Relaxed structures from a DFT study of interstitial C near the interface of SiO2 on 4H-SiC(11-20)

They can include metastable forms and reference structures, such as a clean host or a free molecule. Learned potentials proposed many of the starting structures, and made any amorphous part.

A periodic cell (C81H4O57Si106, charge +1, net moment 1 μB), relaxed in r2SCAN:
248
Lattice="10.6618 0 0 0 10.0772 0 0.455 0.5969 26.1351" pbc="T T T"
C 8.093 2.128 0.511
Si 2.791 0.173 0.611
C 2.797 2.093 0.598
C 6.416 9.528 0.616
Si 8.111 0.226 0.704
Si 4.56 5.2 0.7
C 4.542 7.091 0.65
C 10.039 7.239 0.727
Si 6.333 7.636 0.656
C 1.075 9.532 0.747
Si 0.999 2.65 0.764
Si 6.318 2.739 0.753
C 0.919 4.547 0.761
C 6.326 4.612 0.801
Si 9.909 5.37 0.764
Si 1.165 7.687 0.871
Si 5.434 0.167 2.145
Si 9.003 2.747 2.12
Si 0.112 0.19 2.209
C 5.444 2.055 2.243
Si 3.68 2.686 2.176
C 3.669 4.569 2.221
C 9.011 4.637 2.248
C 7.258 7.121 2.212
Si 3.705 7.728 2.234
Si 9.033 7.787 2.216
C 3.661 9.632 2.183
C 9.004 9.673 2.216
C 0.098 2.072 2.253
Si 1.897 5.18 2.266
Si 7.234 5.239 2.29
C 1.969 7.049 2.356
Si 2.783 0.185 3.728
Si 8.109 0.213 3.737
C 2.774 2.077 3.73
C 8.112 2.106 3.704
Si 6.362 7.75 3.745
C 1.011 9.627 3.749
C 6.34 9.633 3.709
Si 0.993 2.699 3.776
Si 6.331 2.7 3.763
C 0.998 4.58 3.796
C 6.329 4.588 3.794
Si 4.559 5.217 3.758
Si 9.892 5.231 3.782
C 4.595 7.116 3.76
C 9.899 7.132 3.767
Si 1.018 7.738 3.801
Si 0.112 0.188 5.285
Si 5.443 0.185 5.261
C 0.105 2.078 5.309
C 5.441 2.078 5.299
Si 3.663 2.702 5.273
Si 8.995 2.712 5.268
C 3.665 4.592 5.294
C 8.996 4.599 5.307
Si 1.892 5.223 5.31
Si 7.221 5.227 5.309
C 1.902 7.118 5.328
C 7.233 7.123 5.293
Si 3.678 7.743 5.284
Si 9.002 7.753 5.291
C 3.668 9.631 5.275
C 8.993 9.644 5.281
Si 2.774 0.187 6.81
Si 8.104 0.193 6.813
C 2.771 2.081 6.821
C 8.102 2.086 6.818
Si 0.993 2.708 6.838
Si 6.325 2.706 6.83
C 0.995 4.595 6.843
C 6.326 4.594 6.841
Si 4.553 5.226 6.821
Si 9.884 5.23 6.83
C 4.561 7.12 6.822
C 9.89 7.126 6.833
Si 1.003 7.749 6.839
Si 6.335 7.747 6.816
C 0.997 9.637 6.83
C 6.328 9.635 6.812
Si 3.666 7.747 8.344
Si 5.435 10.264 8.348
Si 10.764 0.195 8.361
C 5.433 2.081 8.379
C 10.763 2.088 8.389
Si 3.657 2.707 8.353
Si 8.987 2.712 8.356
C 3.656 4.594 8.358
C 8.989 4.599 8.363
Si 1.884 5.231 8.363
Si 7.215 5.228 8.361
C 1.891 7.127 8.375
C 7.222 7.123 8.359
Si 8.996 7.751 8.357
C 3.659 9.635 8.355
C 8.988 9.64 8.358
C 2.762 2.081 9.903
C 8.097 2.086 9.906
Si 0.987 2.72 9.924
Si 6.321 2.706 9.911
C 0.991 4.604 9.902
C 6.317 4.592 9.9
Si 4.546 5.226 9.879
Si 9.877 5.234 9.883
C 4.557 7.119 9.874
C 9.89 7.128 9.897
Si 6.334 7.746 9.883
Si 0.997 7.758 9.895
C 0.985 9.65 9.91
C 6.32 9.636 9.895
Si 2.762 10.265 9.884
Si 8.097 10.268 9.888
Si 3.655 2.711 11.413
Si 8.983 2.717 11.435
C 3.648 4.588 11.419
C 8.977 4.601 11.413
Si 1.877 5.247 11.419
Si 7.21 5.222 11.415
C 1.888 7.141 11.433
C 7.244 7.115 11.416
Si 3.665 7.74 11.39
Si 9.012 7.761 11.425
C 3.649 9.629 11.426
C 8.983 9.648 11.428
Si 5.421 10.258 11.427
Si 10.754 10.297 11.444
C 5.421 2.078 11.48
C 10.764 2.117 11.505
Si 4.561 5.206 12.928
Si 9.867 5.266 12.913
C 4.608 7.07 12.865
Si 6.354 7.736 12.927
C 2.734 2.064 12.966
C 8.08 2.063 12.98
Si 6.338 2.696 13.009
C 6.324 4.575 12.98
C 0.978 4.666 12.963
C 9.902 7.15 12.979
Si 1.012 7.815 12.959
C 6.298 9.619 12.951
C 0.962 9.68 12.991
Si 2.747 10.229 12.958
Si 8.07 10.241 12.96
Si 0.985 2.771 13.068
Si 3.704 2.514 14.398
Si 8.963 2.759 14.432
C 8.992 4.635 14.438
C 3.463 4.74 14.392
Si 7.241 5.286 14.445
Si 1.776 5.499 14.447
Si 3.813 7.679 14.378
C 3.708 9.53 14.441
C 7.204 7.141 14.493
C 1.994 7.324 14.488
Si 8.963 7.723 14.513
C 8.951 9.579 14.457
Si 5.462 10.145 14.537
Si 10.661 10.253 14.514
C 5.455 1.965 14.628
C 10.71 2.074 14.596
H 8.453 9.962 15.356
C 3.582 3.893 15.574
O 0.883 5.12 15.742
O 4.696 7.246 15.721
O 3.016 9.582 15.746
O 6.43 4.852 15.782
O 9.636 6.958 15.844
O 6.169 9.421 15.826
Si 9.936 5.348 15.889
Si 1.753 8.484 15.948
O 0.518 9.528 15.887
O 5.812 2.361 15.982
O 8.462 2.361 15.951
O 0.341 2.46 16.009
Si 6.246 7.772 15.986
Si 5.282 3.881 16.332
H 2.788 3.956 16.314
Si 9.666 2.828 16.956
O 9.575 4.454 17.198
O 1.721 7.62 17.298
O 6.915 7.414 17.426
O 4.845 4.506 17.715
O 9.557 2.109 18.358
Si 1.828 7.722 18.913
Si 7.218 8.012 18.935
O 8.675 8.744 18.959
O 3.407 7.976 19.163
O 5.947 8.991 19.179
Si 4.795 4.205 19.279
O 0.708 8.81 19.344
O 4.174 2.751 19.455
O 3.775 10.372 19.62
O 6.342 4.239 19.659
O 1.535 6.369 19.764
Si 4.48 8.963 19.854
Si 9.371 2.051 19.964
O 3.906 5.288 20.03
Si 9.909 9.113 19.976
O 7.257 6.95 20.154
Si 3.385 1.66 20.315
O 1.806 1.954 20.256
O 9.825 0.584 20.381
O 7.867 2.314 20.467
O 10.268 3.169 20.697
Si 2.552 5.664 20.826
Si 7.034 3.595 20.963
Si 1.073 2.94 21.311
O 1.832 4.358 21.414
O 9.781 8.342 21.379
O 4.642 8.599 21.413
O 7.869 4.817 21.581
Si 7.228 6.302 21.651
O 3.756 1.673 21.876
O 5.858 3.203 21.969
O 3.038 6.611 22.048
O 5.694 6.319 22.194
Si 4.45 7.339 22.408
Si 5.01 2.107 22.777
O 1.038 2.275 22.794
O 8.116 7.044 22.773
Si 9.042 8.359 22.81
O 5.919 0.82 23.022
O 8.087 9.62 23.093
Si 7.242 0.636 23.932
O 8.061 2.041 23.922
O 4.439 7.893 23.918
O 10.039 3.765 24.025
O 10.177 8.284 23.963
O 4.489 2.781 24.129
Si 0.856 3.128 24.158
O 2.22 4.021 24.336
O 7.583 4.568 24.435
Si 8.641 3.315 24.739
Si 3.617 3.657 25.143
Si 3.963 8.367 25.374
Si 10.302 8.995 25.399
O 6.492 10.454 25.378
O 4.318 5.086 25.514
Si 7.761 5.809 25.494
O 7.446 7.434 25.462
O 0.961 9.976 25.522
O 3.869 10.007 25.474
O 9.138 10.124 25.511
O 0.745 2.46 25.634
H 6.01 2.886 25.728
O 9.373 5.661 25.659
O 2.47 7.761 25.689
H 1.899 5.535 26.022

A periodic cell (C81H4O57Si106, charge +2, net moment 2 μB), relaxed in r2SCAN:
248
Lattice="10.6618 0 0 0 10.0772 0 0.455 0.5969 26.1351" pbc="T T T"
C 8.089 2.132 0.507
Si 2.808 0.203 0.599
C 2.797 2.108 0.592
C 4.536 7.097 0.642
Si 6.331 7.637 0.65
C 6.42 9.529 0.605
Si 8.11 0.237 0.702
Si 0.996 2.651 0.746
Si 6.312 2.744 0.742
Si 4.557 5.205 0.689
C 10.028 7.236 0.729
C 1.068 9.55 0.715
C 0.913 4.549 0.756
C 6.322 4.616 0.791
Si 9.897 5.357 0.762
Si 1.147 7.649 0.875
Si 5.436 0.172 2.138
Si 8.992 2.741 2.112
Si 0.095 0.181 2.246
C 0.101 2.063 2.242
C 5.442 2.059 2.236
Si 3.677 2.693 2.174
C 3.667 4.579 2.216
C 9.009 4.631 2.246
C 7.253 7.118 2.209
Si 3.709 7.734 2.227
Si 9.019 7.782 2.228
C 3.656 9.636 2.173
C 9.001 9.669 2.215
Si 1.89 5.175 2.263
Si 7.225 5.235 2.285
C 1.968 7.06 2.358
Si 2.789 0.189 3.731
Si 8.104 0.214 3.747
C 2.775 2.08 3.726
C 8.112 2.103 3.699
Si 6.358 7.747 3.747
C 1.012 9.624 3.749
C 6.336 9.632 3.701
Si 0.996 2.696 3.776
Si 6.326 2.7 3.761
C 0.996 4.58 3.791
C 6.328 4.588 3.79
Si 4.556 5.22 3.758
Si 9.886 5.226 3.785
C 4.59 7.118 3.755
C 9.896 7.129 3.765
Si 1.014 7.734 3.814
Si 0.109 0.189 5.298
Si 5.444 0.186 5.266
C 0.106 2.077 5.305
C 5.442 2.076 5.296
Si 3.664 2.703 5.277
Si 8.992 2.713 5.27
C 3.666 4.592 5.291
C 8.994 4.597 5.306
Si 1.892 5.22 5.315
Si 7.217 5.225 5.311
C 1.902 7.115 5.329
C 7.23 7.121 5.29
Si 3.679 7.742 5.287
Si 8.999 7.749 5.299
C 3.669 9.631 5.271
C 8.992 9.641 5.278
Si 2.776 0.188 6.816
Si 8.103 0.192 6.822
C 2.772 2.081 6.819
C 8.103 2.084 6.815
Si 0.995 2.708 6.842
Si 6.325 2.706 6.833
C 0.996 4.594 6.841
C 6.327 4.593 6.839
Si 4.553 5.225 6.826
Si 9.883 5.229 6.835
C 4.56 7.119 6.819
C 9.889 7.125 6.831
Si 1.003 7.747 6.847
Si 6.334 7.746 6.822
C 0.998 9.635 6.829
C 6.329 9.633 6.809
Si 3.667 7.746 8.349
Si 10.765 0.195 8.369
C 5.435 2.08 8.377
C 10.765 2.087 8.387
Si 3.658 2.707 8.358
Si 8.989 2.712 8.361
C 3.658 4.593 8.357
C 8.99 4.598 8.362
Si 1.885 5.23 8.369
Si 7.215 5.227 8.366
C 1.891 7.125 8.374
C 7.222 7.121 8.358
Si 8.996 7.75 8.363
C 3.66 9.634 8.354
C 8.99 9.638 8.357
Si 5.436 10.264 8.354
C 2.764 2.081 9.902
C 8.099 2.085 9.905
Si 0.99 2.719 9.929
Si 6.323 2.705 9.916
C 0.993 4.603 9.902
C 6.318 4.591 9.899
Si 4.547 5.225 9.884
Si 9.878 5.234 9.888
C 4.558 7.118 9.874
C 9.89 7.127 9.896
Si 6.335 7.745 9.889
Si 0.998 7.757 9.9
C 0.986 9.649 9.909
C 6.322 9.635 9.894
Si 2.764 10.265 9.889
Si 8.098 10.268 9.894
Si 3.657 2.71 11.418
Si 8.986 2.717 11.439
C 3.649 4.587 11.419
C 8.979 4.6 11.413
Si 1.879 5.247 11.424
Si 7.211 5.222 11.419
C 1.889 7.14 11.433
C 7.245 7.115 11.416
Si 3.667 7.739 11.394
Si 9.013 7.76 11.43
C 3.651 9.628 11.425
C 8.985 9.647 11.428
Si 5.422 10.258 11.431
Si 10.755 10.297 11.449
C 5.423 2.077 11.48
C 10.766 2.116 11.504
Si 4.563 5.206 12.932
Si 9.869 5.266 12.917
C 4.61 7.07 12.865
Si 6.356 7.735 12.931
C 2.737 2.063 12.966
C 8.083 2.063 12.979
Si 6.34 2.696 13.012
C 6.325 4.574 12.979
C 0.981 4.665 12.964
C 9.903 7.149 12.98
Si 1.013 7.815 12.963
C 6.3 9.619 12.952
C 0.963 9.68 12.991
Si 2.748 10.228 12.961
Si 8.071 10.24 12.964
Si 0.988 2.771 13.072
Si 3.705 2.508 14.403
Si 8.966 2.759 14.432
C 8.993 4.634 14.438
C 3.464 4.739 14.395
Si 7.243 5.285 14.447
Si 3.814 7.678 14.381
C 3.71 9.531 14.442
Si 1.778 5.499 14.452
C 7.206 7.141 14.494
C 1.995 7.324 14.488
Si 8.964 7.723 14.517
C 8.953 9.579 14.458
Si 5.464 10.145 14.542
Si 10.662 10.254 14.517
C 5.458 1.964 14.63
C 10.712 2.074 14.597
H 8.454 9.962 15.357
C 3.581 3.891 15.575
O 0.884 5.119 15.744
O 4.697 7.244 15.722
O 3.017 9.583 15.745
O 6.43 4.852 15.781
O 9.638 6.958 15.845
O 6.172 9.419 15.827
O 8.462 2.359 15.949
Si 9.937 5.348 15.893
Si 1.754 8.485 15.95
O 0.519 9.528 15.889
O 5.813 2.362 15.984
O 0.341 2.46 16.009
Si 6.247 7.771 15.988
Si 5.283 3.882 16.333
H 2.787 3.953 16.314
Si 9.665 2.827 16.955
O 9.573 4.452 17.2
O 1.722 7.62 17.299
O 6.916 7.413 17.428
O 4.844 4.514 17.712
O 9.55 2.104 18.356
Si 1.83 7.722 18.912
Si 7.219 8.017 18.933
O 8.677 8.747 18.959
O 3.411 7.966 19.166
O 5.948 8.996 19.18
Si 4.794 4.206 19.274
O 0.715 8.816 19.346
O 4.193 2.742 19.445
O 3.76 10.366 19.618
O 6.34 4.253 19.662
O 1.529 6.372 19.765
Si 4.479 8.963 19.848
Si 9.364 2.051 19.96
O 3.897 5.273 20.038
Si 9.914 9.118 19.969
O 1.806 1.974 20.238
O 7.259 6.96 20.161
Si 3.383 1.663 20.298
O 9.823 0.586 20.386
O 7.861 2.314 20.469
O 10.258 3.171 20.695
Si 2.544 5.666 20.825
Si 7.033 3.601 20.959
Si 1.067 2.948 21.296
O 1.816 4.368 21.428
O 9.787 8.347 21.377
O 4.644 8.604 21.411
O 7.87 4.819 21.586
Si 7.229 6.304 21.649
O 3.746 1.683 21.864
O 5.861 3.211 21.975
O 3.036 6.612 22.049
O 5.698 6.324 22.204
Si 4.449 7.34 22.396
Si 5.001 2.113 22.759
O 1.036 2.276 22.784
O 8.121 7.041 22.779
Si 9.043 8.357 22.797
O 5.905 0.82 23.012
O 8.093 9.618 23.108
Si 7.228 0.639 23.911
O 8.057 2.038 23.921
O 4.43 7.896 23.913
O 10.037 3.772 24.028
O 10.182 8.284 23.961
O 4.482 2.774 24.125
Si 0.855 3.134 24.139
O 2.213 4.033 24.336
O 7.578 4.568 24.431
Si 8.636 3.316 24.723
Si 3.617 3.667 25.124
Si 3.962 8.373 25.362
Si 10.273 8.965 25.401
O 6.496 10.447 25.368
O 4.313 5.095 25.506
Si 7.757 5.814 25.48
O 7.45 7.443 25.459
O 3.855 10.014 25.468
O 9.178 10.148 25.519
O 0.752 2.453 25.617
O 0.967 9.978 25.56
H 6.005 2.883 25.719
O 9.369 5.673 25.652
O 2.454 7.785 25.685
H 1.891 5.532 26.013

A periodic cell (C81H4O57Si106, charge +2), relaxed in HSE06:
248
Lattice="10.6618 0 0 0 10.0772 0 0.455 0.5969 26.1351" pbc="T T T"
C 8.098 2.121 0.534
Si 2.791 0.161 0.622
C 2.808 2.082 0.605
C 6.416 9.522 0.622
Si 8.113 0.217 0.72
Si 4.565 5.194 0.72
C 4.543 7.082 0.661
C 10.042 7.23 0.742
Si 6.336 7.626 0.669
Si 1.011 2.645 0.775
Si 6.324 2.733 0.77
C 0.925 4.54 0.78
C 6.328 4.603 0.826
Si 9.915 5.362 0.786
C 1.071 9.523 0.751
Si 1.167 7.68 0.888
Si 9.009 2.738 2.132
Si 0.117 0.181 2.217
Si 5.439 0.156 2.151
Si 3.687 2.675 2.184
C 3.673 4.559 2.239
C 7.264 7.113 2.226
Si 3.709 7.721 2.241
Si 9.037 7.78 2.227
C 3.665 9.623 2.193
C 9.009 9.665 2.23
C 5.449 2.043 2.258
C 0.104 2.064 2.265
C 9.017 4.628 2.268
Si 1.902 5.171 2.28
Si 7.241 5.232 2.307
C 1.975 7.04 2.372
Si 2.788 0.177 3.732
Si 8.114 0.206 3.744
C 2.779 2.068 3.739
C 8.118 2.097 3.716
C 6.345 9.625 3.718
Si 0.999 2.69 3.782
Si 6.337 2.691 3.77
C 1.003 4.571 3.811
C 6.335 4.58 3.809
Si 4.566 5.21 3.766
Si 9.9 5.224 3.792
C 4.602 7.108 3.769
C 9.906 7.124 3.778
Si 1.023 7.73 3.808
Si 6.368 7.742 3.751
C 1.017 9.619 3.758
Si 0.117 0.18 5.285
Si 5.449 0.178 5.261
C 0.11 2.07 5.318
C 5.445 2.069 5.308
Si 3.67 2.695 5.274
Si 9.001 2.705 5.271
C 3.671 4.584 5.305
C 9.002 4.591 5.319
Si 1.899 5.216 5.315
Si 7.229 5.22 5.314
C 1.91 7.11 5.338
C 7.241 7.115 5.301
Si 3.685 7.736 5.284
Si 9.009 7.746 5.295
C 3.675 9.623 5.28
C 9 9.636 5.289
Si 2.78 0.18 6.805
Si 8.11 0.186 6.811
C 2.776 2.074 6.826
C 8.107 2.079 6.825
Si 1 2.702 6.837
Si 6.333 2.7 6.828
C 6.333 4.587 6.85
Si 4.562 5.22 6.821
Si 9.893 5.225 6.832
C 4.57 7.113 6.826
C 9.899 7.12 6.839
Si 1.01 7.743 6.839
Si 6.342 7.741 6.815
C 1.004 9.631 6.834
C 6.336 9.628 6.815
C 1.003 4.588 6.852
Si 3.665 2.701 8.345
Si 3.674 7.741 8.336
Si 5.443 10.257 8.34
Si 10.771 0.191 8.354
C 5.439 2.074 8.381
C 10.769 2.083 8.393
Si 8.995 2.707 8.352
C 3.664 4.587 8.364
C 8.997 4.593 8.37
Si 1.892 5.228 8.362
Si 7.226 5.224 8.358
C 1.901 7.122 8.379
C 7.232 7.116 8.362
Si 9.004 7.746 8.353
C 3.667 9.629 8.354
C 8.997 9.634 8.36
C 2.764 2.074 9.902
C 8.105 2.081 9.91
Si 0.991 2.717 9.917
Si 6.333 2.7 9.897
C 0.999 4.601 9.909
C 6.327 4.586 9.905
Si 4.56 5.223 9.867
Si 9.886 5.232 9.879
C 4.568 7.112 9.873
C 9.899 7.124 9.899
Si 6.345 7.74 9.876
Si 1.003 7.756 9.887
C 0.993 9.647 9.908
C 6.331 9.63 9.891
Si 2.768 10.258 9.869
Si 8.107 10.263 9.879
Si 3.669 2.705 11.385
Si 8.991 2.714 11.43
C 3.65 4.58 11.419
C 8.993 4.597 11.421
Si 7.225 5.22 11.408
Si 1.883 5.253 11.414
C 1.896 7.142 11.434
C 7.255 7.109 11.415
Si 3.671 7.737 11.373
Si 9.023 7.758 11.418
C 3.661 9.623 11.413
C 8.994 9.646 11.424
Si 5.432 10.247 11.41
Si 10.762 10.298 11.43
C 5.425 2.068 11.471
C 10.772 2.119 11.506
Si 4.58 5.222 12.889
Si 9.877 5.269 12.917
C 4.613 7.074 12.861
Si 6.369 7.73 12.919
Si 1.016 7.829 12.946
C 6.312 9.611 12.937
Si 2.759 10.21 12.931
Si 8.083 10.233 12.949
C 2.744 2.055 12.961
C 8.082 2.058 12.984
Si 6.349 2.691 12.971
C 6.324 4.566 12.985
C 1.012 4.668 12.979
C 9.914 7.15 12.98
C 0.972 9.69 12.978
Si 0.984 2.772 13.062
Si 3.769 2.438 14.33
Si 8.974 2.76 14.43
C 8.999 4.636 14.438
C 3.439 4.784 14.406
Si 7.253 5.288 14.44
Si 3.817 7.697 14.365
C 3.717 9.545 14.429
C 8.96 9.58 14.448
Si 1.742 5.564 14.467
C 7.208 7.137 14.488
C 2 7.366 14.488
Si 8.969 7.723 14.508
Si 5.487 10.106 14.521
Si 10.666 10.264 14.496
C 10.722 2.086 14.585
C 5.475 1.921 14.658
H 8.465 9.964 15.348
C 3.567 3.89 15.466
O 4.693 7.236 15.697
O 3.03 9.626 15.709
O 6.429 4.859 15.782
O 0.88 5.152 15.758
O 9.628 6.962 15.842
O 6.174 9.399 15.816
Si 9.927 5.358 15.9
O 0.533 9.568 15.873
O 5.825 2.365 15.952
O 8.492 2.357 15.95
O 0.363 2.487 15.964
Si 6.247 7.757 15.988
Si 1.765 8.532 15.954
H 2.758 3.849 16.198
Si 5.301 3.875 16.31
Si 9.703 2.829 16.946
O 9.58 4.45 17.193
O 1.724 7.676 17.298
O 6.896 7.405 17.425
O 4.716 4.431 17.648
O 9.657 2.104 18.339
Si 1.775 7.773 18.925
Si 7.181 8.023 18.939
O 8.628 8.762 18.959
O 3.344 8.027 19.194
O 5.895 8.982 19.156
Si 4.707 4.226 19.25
O 0.643 8.853 19.319
O 4.109 2.78 19.479
O 6.256 4.306 19.598
O 3.779 10.409 19.628
O 1.463 6.422 19.765
Si 9.361 2.078 19.934
O 3.814 5.337 19.936
Si 4.447 8.987 19.87
Si 9.854 9.137 19.983
O 7.226 6.969 20.151
O 1.777 1.951 20.291
O 7.834 2.397 20.301
O 9.739 0.604 20.386
Si 3.357 1.673 20.35
O 10.24 3.174 20.709
Si 2.495 5.7 20.801
Si 6.987 3.634 20.876
Si 1.045 2.959 21.325
O 1.797 4.383 21.384
O 9.757 8.371 21.386
O 4.62 8.618 21.421
O 7.82 4.835 21.529
Si 7.199 6.321 21.646
O 3.748 1.678 21.901
O 5.847 3.183 21.89
O 3.017 6.624 22.019
O 5.666 6.336 22.18
Si 4.421 7.351 22.406
Si 5.019 2.128 22.772
O 1.031 2.309 22.807
O 8.1 7.051 22.758
Si 9.026 8.365 22.823
O 5.928 0.851 23.045
O 8.07 9.619 23.121
O 4.406 7.883 23.921
Si 7.244 0.646 23.959
O 8.078 2.038 23.954
O 10.163 8.283 23.972
O 4.52 2.838 24.112
O 10.043 3.773 24.06
Si 0.859 3.14 24.182
O 2.226 4.022 24.36
O 7.589 4.561 24.463
Si 8.649 3.313 24.768
Si 3.629 3.661 25.153
Si 3.955 8.356 25.385
Si 10.301 8.986 25.411
O 6.5 10.459 25.404
O 4.318 5.086 25.542
Si 7.765 5.797 25.523
O 7.446 7.417 25.483
O 0.958 9.965 25.548
O 3.869 9.992 25.491
O 9.138 10.113 25.532
O 0.755 2.458 25.649
H 6.011 2.884 25.745
O 9.373 5.647 25.691
O 2.467 7.752 25.71
H 1.903 5.531 26.041

A periodic cell (C81H4O57Si106, charge +1, net moment 1 μB), relaxed in HSE06:
248
Lattice="10.6618 0 0 0 10.0772 0 0.455 0.5969 26.1351" pbc="T T T"
C 8.096 2.12 0.536
Si 2.789 0.159 0.627
C 2.801 2.08 0.612
C 6.416 9.52 0.627
Si 8.111 0.216 0.725
Si 4.563 5.191 0.722
C 4.542 7.08 0.662
C 10.041 7.23 0.743
Si 6.335 7.624 0.674
Si 1.005 2.642 0.777
Si 6.321 2.733 0.773
C 0.922 4.538 0.78
C 6.326 4.603 0.828
Si 9.913 5.361 0.789
C 1.069 9.523 0.754
Si 1.167 7.679 0.889
Si 9.005 2.737 2.137
Si 0.115 0.179 2.221
Si 5.436 0.155 2.156
Si 3.682 2.674 2.189
C 3.67 4.558 2.238
C 7.262 7.112 2.227
Si 3.707 7.719 2.244
Si 9.036 7.779 2.23
C 3.663 9.622 2.194
C 9.007 9.664 2.232
C 5.445 2.043 2.257
C 0.099 2.062 2.264
C 9.014 4.627 2.267
Si 1.9 5.17 2.281
Si 7.239 5.231 2.31
C 1.973 7.038 2.37
Si 2.785 0.176 3.737
Si 8.11 0.204 3.748
C 2.774 2.067 3.739
C 8.113 2.096 3.714
C 6.342 9.624 3.718
Si 0.995 2.689 3.785
Si 6.332 2.69 3.773
C 1 4.57 3.808
C 6.331 4.579 3.808
Si 4.563 5.208 3.768
Si 9.896 5.223 3.795
C 4.599 7.107 3.768
C 9.903 7.123 3.777
Si 1.021 7.729 3.811
Si 6.365 7.741 3.755
C 1.014 9.618 3.757
Si 0.113 0.179 5.289
Si 5.444 0.177 5.265
C 0.105 2.069 5.314
C 5.44 2.069 5.305
Si 3.664 2.694 5.278
Si 8.996 2.704 5.274
C 3.667 4.583 5.301
C 8.998 4.59 5.315
Si 1.895 5.215 5.316
Si 7.224 5.219 5.317
C 1.906 7.109 5.334
C 7.237 7.114 5.299
Si 3.681 7.735 5.288
Si 9.006 7.745 5.297
C 3.671 9.623 5.279
C 8.995 9.635 5.287
Si 2.775 0.18 6.81
Si 8.105 0.186 6.814
C 2.77 2.074 6.822
C 8.102 2.078 6.819
Si 0.994 2.7 6.839
Si 6.326 2.699 6.832
C 0.997 4.587 6.845
C 6.328 4.587 6.845
Si 4.557 5.219 6.823
Si 9.887 5.223 6.833
C 4.565 7.112 6.823
C 9.894 7.119 6.835
Si 1.006 7.742 6.841
Si 6.338 7.74 6.818
C 0.999 9.629 6.831
C 6.33 9.628 6.813
Si 3.669 7.741 8.341
Si 5.436 10.258 8.344
C 5.433 2.075 8.376
C 10.763 2.082 8.386
Si 3.657 2.701 8.35
Si 8.988 2.705 8.354
C 3.658 4.588 8.356
C 8.991 4.592 8.361
Si 1.887 5.225 8.361
Si 7.218 5.222 8.36
C 1.896 7.12 8.373
C 7.226 7.116 8.357
Si 8.999 7.745 8.354
C 3.661 9.629 8.352
C 8.99 9.633 8.355
Si 10.765 10.266 8.357
C 2.761 2.075 9.895
C 8.096 2.08 9.9
Si 0.988 2.714 9.917
Si 6.321 2.701 9.905
C 0.993 4.598 9.896
C 6.318 4.587 9.895
Si 4.549 5.221 9.872
Si 9.88 5.229 9.877
C 4.562 7.114 9.868
C 9.894 7.122 9.89
Si 6.337 7.741 9.878
Si 1 7.753 9.889
C 0.986 9.644 9.902
C 6.322 9.631 9.887
Si 2.763 10.26 9.877
Si 8.098 10.264 9.88
Si 3.654 2.707 11.4
Si 8.984 2.712 11.425
C 3.65 4.584 11.408
C 8.979 4.596 11.402
Si 1.88 5.243 11.409
Si 7.213 5.219 11.406
C 1.893 7.136 11.424
C 7.249 7.111 11.407
Si 3.669 7.737 11.38
Si 9.015 7.757 11.414
C 3.651 9.626 11.415
C 8.985 9.643 11.416
Si 5.421 10.255 11.413
Si 10.754 10.293 11.431
C 5.42 2.074 11.469
C 10.763 2.112 11.493
C 2.73 2.06 12.949
C 0.979 4.662 12.948
Si 4.566 5.203 12.912
Si 9.869 5.263 12.898
C 4.614 7.067 12.851
Si 6.358 7.734 12.914
Si 1.016 7.813 12.946
C 6.299 9.617 12.934
Si 2.747 10.227 12.944
Si 8.071 10.237 12.944
C 8.082 2.059 12.966
Si 6.341 2.692 12.991
C 6.327 4.571 12.967
C 9.907 7.146 12.965
C 0.963 9.678 12.973
Si 0.982 2.766 13.051
Si 3.718 2.543 14.353
Si 8.969 2.757 14.415
C 8.993 4.634 14.42
C 3.467 4.728 14.373
Si 7.242 5.287 14.432
Si 1.78 5.496 14.425
Si 3.818 7.683 14.36
C 3.701 9.534 14.431
C 8.953 9.576 14.438
C 7.206 7.142 14.48
C 2.001 7.322 14.473
Si 8.966 7.72 14.493
Si 5.455 10.149 14.51
Si 10.661 10.252 14.49
C 5.457 1.971 14.598
C 10.714 2.076 14.582
H 8.454 9.958 15.336
C 3.587 3.893 15.557
O 0.889 5.125 15.719
O 4.702 7.259 15.701
O 3.02 9.578 15.719
O 6.428 4.856 15.768
O 9.638 6.955 15.821
O 6.171 9.431 15.795
O 5.819 2.362 15.933
O 8.477 2.363 15.937
Si 9.943 5.35 15.864
Si 1.757 8.488 15.931
O 0.524 9.529 15.858
O 0.346 2.466 15.97
Si 6.247 7.788 15.968
Si 5.29 3.871 16.308
H 2.792 3.951 16.295
Si 9.685 2.837 16.93
O 9.588 4.458 17.172
O 1.719 7.647 17.293
O 6.907 7.448 17.415
O 4.854 4.451 17.704
O 9.6 2.128 18.336
Si 1.796 7.752 18.908
Si 7.196 8.035 18.929
O 8.644 8.777 18.967
O 3.369 8 19.184
O 5.912 8.992 19.18
Si 4.773 4.214 19.275
O 0.671 8.837 19.323
O 4.207 2.746 19.488
O 3.751 10.387 19.635
O 6.3 4.32 19.697
O 1.489 6.407 19.763
Si 9.37 2.086 19.935
Si 4.452 8.979 19.865
O 3.83 5.286 19.966
Si 9.883 9.144 19.974
O 7.252 6.971 20.142
Si 3.392 1.676 20.342
O 1.82 1.999 20.277
O 9.794 0.616 20.368
O 7.86 2.381 20.392
O 10.264 3.185 20.692
Si 2.515 5.692 20.806
Si 7.027 3.633 20.955
Si 1.063 2.974 21.32
O 1.793 4.403 21.424
O 9.782 8.39 21.387
O 4.621 8.623 21.423
O 7.863 4.848 21.584
Si 7.221 6.331 21.639
O 3.773 1.679 21.897
O 5.888 3.193 21.979
O 3.035 6.624 22.022
O 5.687 6.349 22.177
Si 4.436 7.355 22.405
Si 5.028 2.116 22.794
O 1.035 2.308 22.8
O 8.108 7.078 22.753
Si 9.043 8.381 22.816
O 5.929 0.831 23.058
O 8.093 9.637 23.12
O 4.414 7.882 23.923
Si 7.252 0.644 23.965
O 8.074 2.042 23.961
O 10.172 8.288 23.974
O 4.502 2.8 24.137
O 10.043 3.768 24.06
Si 0.861 3.136 24.177
O 2.226 4.02 24.363
O 7.59 4.562 24.468
Si 8.649 3.315 24.775
Si 3.623 3.653 25.162
Si 3.957 8.355 25.386
Si 10.301 8.987 25.415
O 6.503 10.454 25.408
O 4.321 5.077 25.541
Si 7.765 5.798 25.527
O 7.446 7.417 25.486
O 0.957 9.967 25.55
O 3.868 9.992 25.494
O 9.137 10.113 25.536
O 0.755 2.456 25.645
H 6.012 2.887 25.744
O 9.373 5.649 25.691
O 2.467 7.754 25.708
H 1.9 5.529 26.04
